Relaxed structures from a DFT study of SiCl2 adsorbed on Si-terminated C54-TiSi2(111)

They can include metastable forms and reference structures, such as a clean host or a free molecule. Learned potentials proposed many of the starting structures, and made any amorphous part.

A slab (Cl2Si49Ti24), relaxed in rev-vdW-DF2 with the first 30 atoms held:
75
Lattice="11.8869 0 0 -3.2621 11.4608 0 0 0 22.5" pbc="T T F"
Si 0.07 2.651 6
Si 6.014 2.651 6
Si 2.945 6.471 6
Si 8.889 6.471 6
Si -0.123 10.292 6
Si 5.82 10.292 6
Si 3.042 1.896 6.934
Si 8.986 1.896 6.934
Si -0.026 5.716 6.934
Si 5.917 5.716 6.934
Si 2.849 9.536 6.934
Si 8.792 9.536 6.934
Ti 5.072 0.384 7.256
Ti 11.016 0.384 7.256
Ti 2.004 4.204 7.256
Ti 7.947 4.204 7.256
Ti -1.065 8.024 7.256
Ti 4.879 8.024 7.256
Ti -0.968 3.448 8.19
Ti 4.975 3.448 8.19
Ti 1.907 7.269 8.19
Ti 7.85 7.269 8.19
Ti -1.162 11.089 8.19
Ti 4.782 11.089 8.19
Si 1.062 1.936 8.512
Si 7.005 1.936 8.512
Si 3.937 5.757 8.512
Si 9.88 5.757 8.512
Si 0.868 9.577 8.512
Si 6.812 9.577 8.512
Si 3.977 1.231 9.44
Si 9.941 1.218 9.454
Si 0.923 5.033 9.456
Si 6.87 5.03 9.457
Si -2.149 8.844 9.456
Si 3.806 8.847 9.456
Si 2.917 3.467 9.735
Si 8.864 3.457 9.73
Si -0.155 7.271 9.729
Si 5.801 7.273 9.734
Si 2.706 11.09 9.725
Si 8.674 11.1 9.734
Si -0.054 2.702 10.54
Si 5.888 2.692 10.531
Si 2.826 6.512 10.543
Si 8.762 6.517 10.545
Si -0.246 10.354 10.521
Si 5.734 10.36 10.526
Ti 1.988 1.187 11.141
Ti 7.944 1.186 11.125
Ti -1.077 5.006 11.125
Ti 4.866 5.002 11.136
Ti 1.788 8.816 11.106
Ti 7.74 8.824 11.14
Ti 10.865 0.464 11.888
Ti 1.849 4.276 11.898
Ti 7.806 4.272 11.893
Ti -1.216 8.09 11.899
Ti 4.749 8.078 11.895
Ti 4.931 0.451 11.952
Si 3.631 10.356 12.215
Si 3.795 2.761 12.253
Si 9.743 2.756 12.278
Si 0.737 6.577 12.254
Si 6.693 6.564 12.264
Si -2.337 10.405 12.263
Si 0.192 2.62 12.899
Si 6.133 2.641 12.888
Si 9.025 6.429 12.909
Si 3.063 6.466 12.905
Si -0.02 10.238 12.863
Si 5.952 10.256 12.894
Si 2.349 11.215 14.239
Cl 1.982 9.49 15.381
Cl 6.776 0.845 15.609

A slab (Cl2Si49Ti24), relaxed in rev-vdW-DF2 with the first 30 atoms held:
75
Lattice="11.8869 0 0 -3.2621 11.4608 0 0 0 22.5" pbc="T T F"
Si 0.07 2.651 6
Si 6.014 2.651 6
Si 2.945 6.471 6
Si 8.889 6.471 6
Si -0.123 10.292 6
Si 5.82 10.292 6
Si 3.042 1.896 6.934
Si 8.986 1.896 6.934
Si -0.026 5.716 6.934
Si 5.917 5.716 6.934
Si 2.849 9.536 6.934
Si 8.792 9.536 6.934
Ti 5.072 0.384 7.256
Ti 11.016 0.384 7.256
Ti 2.004 4.204 7.256
Ti 7.947 4.204 7.256
Ti -1.065 8.024 7.256
Ti 4.879 8.024 7.256
Ti -0.968 3.448 8.19
Ti 4.975 3.448 8.19
Ti 1.907 7.269 8.19
Ti 7.85 7.269 8.19
Ti -1.162 11.089 8.19
Ti 4.782 11.089 8.19
Si 1.062 1.936 8.512
Si 7.005 1.936 8.512
Si 3.937 5.757 8.512
Si 9.88 5.757 8.512
Si 0.868 9.577 8.512
Si 6.812 9.577 8.512
Si 3.979 1.23 9.435
Si 9.944 1.212 9.454
Si 0.921 5.035 9.456
Si 6.866 5.029 9.46
Si -2.151 8.84 9.456
Si 3.803 8.848 9.457
Si 8.864 3.449 9.737
Si 2.917 3.462 9.725
Si -0.154 7.273 9.732
Si 5.799 7.273 9.739
Si 2.729 11.096 9.722
Si 8.673 11.093 9.732
Si -0.058 2.702 10.541
Si 2.829 6.512 10.545
Si 8.758 6.513 10.544
Si -0.248 10.345 10.534
Si 5.714 10.341 10.528
Si 5.903 2.68 10.588
Ti 1.978 1.184 11.119
Ti 7.955 1.18 11.12
Ti -1.082 5.003 11.125
Ti 4.867 4.998 11.141
Ti 1.793 8.815 11.111
Ti 7.742 8.825 11.141
Ti 4.94 0.436 11.906
Ti 10.87 0.454 11.892
Ti 1.855 4.27 11.894
Ti 7.812 4.269 11.899
Ti -1.206 8.09 11.909
Ti 4.74 8.087 11.9
Si 3.805 2.756 12.198
Si 3.607 10.372 12.235
Si 9.748 2.747 12.284
Si 0.74 6.569 12.256
Si 6.692 6.57 12.267
Si -2.316 10.406 12.257
Si 0.206 2.604 12.899
Si 9.027 6.438 12.906
Si 3.068 6.452 12.908
Si 0.017 10.249 12.883
Si 5.928 10.267 12.891
Si 6.196 2.634 12.981
Si 5.288 0.622 14.333
Cl 3.493 11.361 15.629
Cl 3.923 1.472 15.673

A slab (Cl2Si49Ti24), relaxed in rev-vdW-DF2 with the first 30 atoms held:
75
Lattice="11.8869 0 0 -3.2621 11.4608 0 0 0 22.5" pbc="T T F"
Si 0.07 2.651 6
Si 6.014 2.651 6
Si 2.945 6.471 6
Si 8.889 6.471 6
Si -0.123 10.292 6
Si 5.82 10.292 6
Si 3.042 1.896 6.934
Si 8.986 1.896 6.934
Si -0.026 5.716 6.934
Si 5.917 5.716 6.934
Si 2.849 9.536 6.934
Si 8.792 9.536 6.934
Ti 5.072 0.384 7.256
Ti 11.016 0.384 7.256
Ti 2.004 4.204 7.256
Ti 7.947 4.204 7.256
Ti -1.065 8.024 7.256
Ti 4.879 8.024 7.256
Ti -0.968 3.448 8.19
Ti 4.975 3.448 8.19
Ti 1.907 7.269 8.19
Ti 7.85 7.269 8.19
Ti -1.162 11.089 8.19
Ti 4.782 11.089 8.19
Si 1.062 1.936 8.512
Si 7.005 1.936 8.512
Si 3.937 5.757 8.512
Si 9.88 5.757 8.512
Si 0.868 9.577 8.512
Si 6.812 9.577 8.512
Si 9.921 1.237 9.436
Si 3.996 1.214 9.454
Si 0.925 5.03 9.458
Si 6.866 5.032 9.457
Si -2.138 8.85 9.46
Si 3.793 8.846 9.454
Si 2.918 3.455 9.729
Si 8.863 3.466 9.736
Si -0.144 7.275 9.739
Si 5.789 7.273 9.729
Si 2.73 11.097 9.731
Si 8.657 11.09 9.718
Si -0.051 2.689 10.53
Si 5.887 2.705 10.539
Si 2.815 6.517 10.544
Si 8.772 6.512 10.541
Si -0.219 10.352 10.529
Si 5.709 10.355 10.549
Ti 2.001 1.183 11.125
Ti 7.924 1.187 11.131
Ti -1.08 4.994 11.139
Ti 4.863 5.007 11.125
Ti 1.8 8.825 11.141
Ti 7.735 8.811 11.109
Ti 10.892 0.445 11.918
Ti 4.924 0.457 11.889
Ti 1.865 4.27 11.894
Ti 7.794 4.271 11.896
Ti -1.202 8.086 11.9
Ti 4.722 8.076 11.902
Si -2.335 10.372 12.22
Si 9.728 2.743 12.258
Si 3.805 2.755 12.271
Si 0.741 6.565 12.265
Si 6.681 6.569 12.255
Si 3.617 10.407 12.255
Si 0.177 2.648 12.883
Si 6.141 2.61 12.898
Si 3.076 6.422 12.908
Si 9.008 6.455 12.903
Si 5.926 10.158 12.897
Si -0.016 10.264 12.893
Si 7.712 11.303 14.312
Cl 8.412 9.666 15.406
Cl 10.241 1.074 15.835

A slab (Cl2Si49Ti24), relaxed in rev-vdW-DF2 with the first 30 atoms held:
75
Lattice="11.8869 0 0 -3.2621 11.4608 0 0 0 22.5" pbc="T T F"
Si 0.07 2.651 6
Si 6.014 2.651 6
Si 2.945 6.471 6
Si 8.889 6.471 6
Si -0.123 10.292 6
Si 5.82 10.292 6
Si 3.042 1.896 6.934
Si 8.986 1.896 6.934
Si -0.026 5.716 6.934
Si 5.917 5.716 6.934
Si 2.849 9.536 6.934
Si 8.792 9.536 6.934
Ti 5.072 0.384 7.256
Ti 11.016 0.384 7.256
Ti 2.004 4.204 7.256
Ti 7.947 4.204 7.256
Ti -1.065 8.024 7.256
Ti 4.879 8.024 7.256
Ti -0.968 3.448 8.19
Ti 4.975 3.448 8.19
Ti 1.907 7.269 8.19
Ti 7.85 7.269 8.19
Ti -1.162 11.089 8.19
Ti 4.782 11.089 8.19
Si 1.062 1.936 8.512
Si 7.005 1.936 8.512
Si 3.937 5.757 8.512
Si 9.88 5.757 8.512
Si 0.868 9.577 8.512
Si 6.812 9.577 8.512
Si 3.977 1.237 9.436
Si 9.94 1.214 9.454
Si 0.922 5.032 9.457
Si 6.868 5.03 9.458
Si -2.15 8.846 9.454
Si 3.806 8.85 9.46
Si 2.919 3.466 9.736
Si 8.862 3.456 9.729
Si -0.154 7.273 9.73
Si 5.8 7.275 9.739
Si 2.714 11.09 9.718
Si 8.674 11.097 9.731
Si -0.057 2.705 10.539
Si 5.893 2.689 10.53
Si 2.828 6.512 10.541
Si 8.758 6.517 10.544
Si -0.235 10.356 10.549
Si 5.724 10.352 10.529
Ti 1.98 1.188 11.131
Ti 7.944 1.183 11.125
Ti -1.081 5.007 11.125
Ti 4.863 4.994 11.139
Ti 1.792 8.811 11.109
Ti 7.743 8.825 11.141
Ti 4.948 0.445 11.918
Ti 10.867 0.457 11.889
Ti 1.851 4.272 11.896
Ti 7.808 4.27 11.894
Ti -1.221 8.077 11.902
Ti 4.741 8.087 11.9
Si 3.607 10.372 12.221
Si 3.784 2.743 12.258
Si 9.748 2.755 12.271
Si 0.737 6.569 12.255
Si 6.685 6.565 12.265
Si -2.326 10.408 12.255
Si 0.198 2.61 12.898
Si 6.12 2.649 12.882
Si 9.019 6.423 12.908
Si 3.065 6.455 12.903
Si -0.018 10.159 12.898
Si 5.927 10.264 12.893
Si 1.765 11.308 14.314
Cl 2.46 9.671 15.411
Cl 4.294 1.084 15.833

A slab (Cl2Si49Ti24), relaxed in rev-vdW-DF2 with the first 30 atoms held:
75
Lattice="11.8869 0 0 -3.2621 11.4608 0 0 0 22.5" pbc="T T F"
Si 0.07 2.651 6
Si 6.014 2.651 6
Si 2.945 6.471 6
Si 8.889 6.471 6
Si -0.123 10.292 6
Si 5.82 10.292 6
Si 3.042 1.896 6.934
Si 8.986 1.896 6.934
Si -0.026 5.716 6.934
Si 5.917 5.716 6.934
Si 2.849 9.536 6.934
Si 8.792 9.536 6.934
Ti 5.072 0.384 7.256
Ti 11.016 0.384 7.256
Ti 2.004 4.204 7.256
Ti 7.947 4.204 7.256
Ti -1.065 8.024 7.256
Ti 4.879 8.024 7.256
Ti -0.968 3.448 8.19
Ti 4.975 3.448 8.19
Ti 1.907 7.269 8.19
Ti 7.85 7.269 8.19
Ti -1.162 11.089 8.19
Ti 4.782 11.089 8.19
Si 1.062 1.936 8.512
Si 7.005 1.936 8.512
Si 3.937 5.757 8.512
Si 9.88 5.757 8.512
Si 0.868 9.577 8.512
Si 6.812 9.577 8.512
Si 3.972 1.234 9.45
Si 9.949 1.223 9.472
Si 0.925 5.022 9.457
Si 6.874 5.033 9.456
Si 3.792 8.847 9.456
Si -2.134 8.854 9.452
Si 2.924 3.468 9.741
Si 8.871 3.456 9.726
Si -0.157 7.257 9.721
Si 5.8 7.28 9.73
Si 2.654 11.124 9.678
Si 8.691 11.097 9.752
Si -0.043 2.694 10.544
Si 5.889 2.7 10.541
Si 2.814 6.498 10.547
Si 8.769 6.521 10.537
Si -0.25 10.349 10.541
Si 5.785 10.38 10.568
Ti -1.079 5.004 11.118
Ti 4.866 5.008 11.132
Ti 1.759 8.79 11.093
Ti 7.772 8.826 11.147
Ti 2.001 1.176 11.151
Ti 7.922 1.204 11.173
Ti 10.878 0.416 11.91
Ti 1.861 4.244 11.903
Ti 7.848 4.308 11.868
Ti 4.755 8.035 11.902
Ti -1.2 8.082 11.88
Si 3.699 10.287 11.908
Ti 4.986 0.412 12.004
Si 9.777 2.759 12.244
Si 0.753 6.55 12.25
Si 6.713 6.552 12.247
Si 3.83 2.734 12.276
Si -2.311 10.377 12.303
Si 0.208 2.579 12.909
Si 6.147 2.749 12.89
Si 3.087 6.405 12.91
Si 9.05 6.438 12.904
Si 0.021 10.201 12.892
Si 6.069 10 13.011
Si 8.125 0.613 13.623
Cl 2.858 11.402 14.527
Cl 8.931 1.441 15.377
